Relaxed structures: AgNbO3/LaGaO3 on AgNbO3(001)

Each layer is strained to the substrate's lattice, and an alloy is one ordered cell. In a superlattice, the layers' middles were held while the interfaces relaxed.

Bulk LaGaO3, strained in its (001) plane, started from a⁻a⁻c⁻ tilts (LaGaO3), relaxed in r2SCAN:
{"group": "C2/c", "cell": {"a": 9.499, "b": 5.555, "c": 5.555, "beta": 125.76}, "sites": [["Ga", "4c", 0.25, 0.25, 0], ["La", "4e", 0, 0.256, 0.25], ["O", "4e", 0, 0.1761, 0.75], ["O", "8f", 0.2103, 0.4994, 0.7097]]}
